Relaxed structures: Fm-3m Li2O(111) on P63/mmc BN(0001)

4 cells of Li2O(111) on 7 of BN(0001), with [01-1] along [5-4-10]; the film is strained by +2.6% and +2.6% in the plane and −1.1% along its normal. The learned potential PET-MAD placed the film on the substrate, for up to three pairs of terminations. DFT then relaxed up to 6 Å on each side of the interface, with the rest of the substrate held and the rest of the film rigid, and the same atoms of each slab alone.

The interface (42 B, 56 Li, 42 N and 28 O atoms), relaxed in r2SCAN+rVV10:
168
Lattice="-1.2511 6.5011 0 -5.0046 -4.3341 0 0 0 50.4" pbc="T T F"
B -4.988 -2.889 7.212
N -4.988 -1.444 7.212
N -2.486 -1.444 7.212
B -3.737 -0.722 7.212
B -1.234 -0.722 7.212
N -3.737 0.723 7.212
N -1.235 0.723 7.212
B -4.988 1.445 7.212
B -2.486 1.445 7.212
N -4.988 2.89 7.212
N -2.486 2.89 7.212
B -3.737 3.612 7.212
B -1.234 3.612 7.212
N -1.235 5.057 7.212
N -5.014 -2.898 10.535
B -5.014 -1.454 10.535
B -2.512 -1.454 10.535
N -3.763 -0.732 10.535
N -1.261 -0.731 10.535
B -3.763 0.713 10.535
B -1.261 0.713 10.535
N -5.014 1.436 10.535
N -2.512 1.436 10.535
B -5.014 2.88 10.535
B -2.512 2.88 10.535
N -3.763 3.603 10.535
N -1.261 3.603 10.535
B -1.261 5.047 10.535
B -5.005 -2.889 13.904
N -5.005 -1.445 13.904
N -2.502 -1.445 13.904
B -3.753 -0.722 13.904
B -1.251 -0.722 13.904
N -3.753 0.722 13.904
N -1.251 0.722 13.904
B -5.005 1.445 13.904
B -2.502 1.445 13.904
N -5.005 2.889 13.904
N -2.502 2.889 13.904
B -3.753 3.612 13.904
B -1.251 3.612 13.904
N -1.251 5.056 13.904
N -5.005 -2.889 17.139
B -5.005 -1.445 17.139
B -2.502 -1.445 17.139
N -3.753 -0.722 17.139
N -1.251 -0.722 17.139
B -3.753 0.722 17.139
B -1.251 0.722 17.139
N -5.005 1.445 17.139
N -2.502 1.445 17.139
B -5.005 2.889 17.139
B -2.502 2.889 17.139
N -3.753 3.612 17.139
N -1.251 3.612 17.139
B -1.251 5.056 17.139
B -5.035 -2.876 20.444
N -5.035 -1.431 20.444
N -2.533 -1.431 20.445
B -3.784 -0.709 20.443
B -1.281 -0.709 20.444
N -3.784 0.735 20.445
N -1.281 0.736 20.443
B -5.035 1.458 20.444
B -2.532 1.458 20.444
N -5.035 2.903 20.444
N -2.532 2.903 20.445
B -3.783 3.625 20.445
B -1.281 3.625 20.444
N -1.281 5.07 20.445
N -5.066 -2.865 23.667
B -5.068 -1.424 23.732
B -2.557 -1.422 23.75
N -1.307 -0.7 23.697
B -1.308 0.743 23.676
N -2.559 1.462 23.718
B -5.066 2.918 23.722
B -2.564 2.908 23.749
N -3.812 3.635 23.749
B -1.308 5.081 23.739
N -3.814 -0.703 23.777
B -3.811 0.744 23.759
N -5.061 1.472 23.756
N -1.314 3.635 23.754
Li -4.011 -1.208 26.42
Li -4.657 2.013 26.429
Li -2.138 4.183 26.444
Li -1.53 0.947 26.45
O -4.647 -3.034 27.029
O -2.148 -0.864 27.029
O -5.272 0.219 27.038
O -2.77 2.388 27.031
Li -3.402 0.583 27.694
Li -0.881 2.748 27.685
Li -4.029 3.829 27.676
Li -1.521 5.998 27.688
Li -4.646 -3.033 28.992
Li -2.148 -0.868 28.989
Li -5.276 0.22 28.995
Li -2.769 2.392 28.988
O -3.397 0.581 29.64
O -0.894 2.747 29.639
O -4.023 3.831 29.638
O -1.521 5.998 29.639
Li -4.023 -1.226 30.286
Li -1.521 0.941 30.285
Li -4.646 2.026 30.286
Li -2.147 4.192 30.287
Li -3.397 0.58 31.589
Li -0.895 2.748 31.589
Li -4.023 3.831 31.589
Li -1.52 5.998 31.589
O -4.023 -1.225 32.241
O -1.52 0.942 32.241
O -4.648 2.025 32.241
O -2.146 4.192 32.241
Li -4.648 -3.031 32.893
Li -2.146 -0.864 32.893
Li -5.274 0.219 32.893
Li -2.772 2.386 32.893
Li -4.023 -1.225 34.197
Li -1.52 0.942 34.197
Li -4.648 2.025 34.197
Li -2.146 4.192 34.197
O -4.648 -3.031 34.849
O -2.146 -0.864 34.849
O -5.274 0.219 34.849
O -2.772 2.386 34.849
Li -3.397 0.58 35.501
Li -0.895 2.748 35.501
Li -4.023 3.831 35.501
Li -1.52 5.998 35.501
Li -4.648 -3.031 36.805
Li -2.146 -0.864 36.805
Li -5.274 0.219 36.805
Li -2.772 2.386 36.805
O -3.397 0.58 37.457
O -0.895 2.748 37.457
O -4.023 3.831 37.457
O -1.52 5.998 37.457
Li -4.023 -1.225 38.109
Li -1.52 0.942 38.109
Li -4.648 2.025 38.109
Li -2.146 4.192 38.109
Li -3.395 0.58 39.4
Li -0.892 2.747 39.4
Li -4.02 3.831 39.4
Li -1.518 5.998 39.4
O -4.021 -1.221 40.042
O -1.519 0.946 40.042
O -4.646 2.03 40.042
O -2.144 4.197 40.042
Li -4.645 -3.033 40.686
Li -2.143 -0.866 40.686
Li -5.271 0.218 40.686
Li -2.768 2.385 40.686
Li -4.02 -1.223 41.983
Li -1.518 0.944 41.983
Li -4.646 2.028 41.983
Li -2.143 4.195 41.983
O -4.646 -3.032 42.633
O -2.143 -0.865 42.633
O -5.271 0.219 42.633
O -2.769 2.386 42.633
Li -3.393 0.58 43.24
Li -0.891 2.747 43.24
Li -4.018 3.83 43.24
Li -1.516 5.997 43.24

The strained slab of Fm-3m Li2O(111) alone (56 Li and 28 O atoms), relaxed in r2SCAN+rVV10:
84
Lattice="-1.2511 6.5011 0 -5.0046 -4.3341 0 0 0 30.24" pbc="T T F"
Li -4.023 -1.227 6.705
Li -1.521 0.94 6.705
Li -4.649 2.024 6.705
Li -2.146 4.191 6.705
O -4.649 -3.032 7.309
O -2.147 -0.865 7.309
O -5.275 0.218 7.309
O -2.772 2.385 7.309
Li -3.398 0.579 7.965
Li -0.896 2.746 7.965
Li -4.024 3.83 7.965
Li -1.522 5.997 7.965
Li -4.649 -3.032 9.268
Li -2.147 -0.865 9.268
Li -5.275 0.219 9.268
Li -2.773 2.385 9.268
O -3.398 0.58 9.915
O -0.896 2.747 9.915
O -4.024 3.83 9.915
O -1.522 5.997 9.915
Li -4.025 -1.226 10.563
Li -1.522 0.941 10.563
Li -4.65 2.024 10.563
Li -2.148 4.191 10.563
Li -3.399 0.581 11.86
Li -0.897 2.748 11.86
Li -4.025 3.831 11.86
Li -1.522 5.998 11.86
O -4.025 -1.225 12.512
O -1.522 0.942 12.512
O -4.65 2.025 12.512
O -2.148 4.192 12.512
Li -4.65 -3.031 13.164
Li -2.148 -0.864 13.164
Li -5.276 0.219 13.164
Li -2.773 2.386 13.164
Li -4.025 -1.225 14.468
Li -1.522 0.942 14.468
Li -4.65 2.025 14.468
Li -2.148 4.192 14.468
O -4.65 -3.031 15.12
O -2.148 -0.864 15.12
O -5.276 0.219 15.12
O -2.773 2.386 15.12
Li -3.399 0.581 15.772
Li -0.897 2.748 15.772
Li -4.025 3.831 15.772
Li -1.522 5.998 15.772
Li -4.65 -3.031 17.076
Li -2.148 -0.864 17.076
Li -5.276 0.219 17.076
Li -2.773 2.386 17.076
O -3.399 0.581 17.728
O -0.897 2.748 17.728
O -4.025 3.831 17.728
O -1.522 5.998 17.728
Li -4.025 -1.225 18.38
Li -1.522 0.942 18.38
Li -4.65 2.025 18.38
Li -2.148 4.192 18.38
Li -3.397 0.58 19.672
Li -0.894 2.747 19.672
Li -4.022 3.831 19.672
Li -1.52 5.998 19.672
O -4.023 -1.221 20.313
O -1.52 0.946 20.313
O -4.648 2.03 20.313
O -2.146 4.197 20.313
Li -4.647 -3.033 20.958
Li -2.145 -0.866 20.958
Li -5.273 0.218 20.958
Li -2.77 2.385 20.958
Li -4.022 -1.223 22.255
Li -1.52 0.944 22.255
Li -4.648 2.028 22.255
Li -2.145 4.195 22.255
O -4.648 -3.032 22.904
O -2.145 -0.865 22.904
O -5.273 0.219 22.904
O -2.771 2.386 22.904
Li -3.395 0.58 23.512
Li -0.892 2.747 23.512
Li -4.02 3.83 23.512
Li -1.518 5.997 23.512
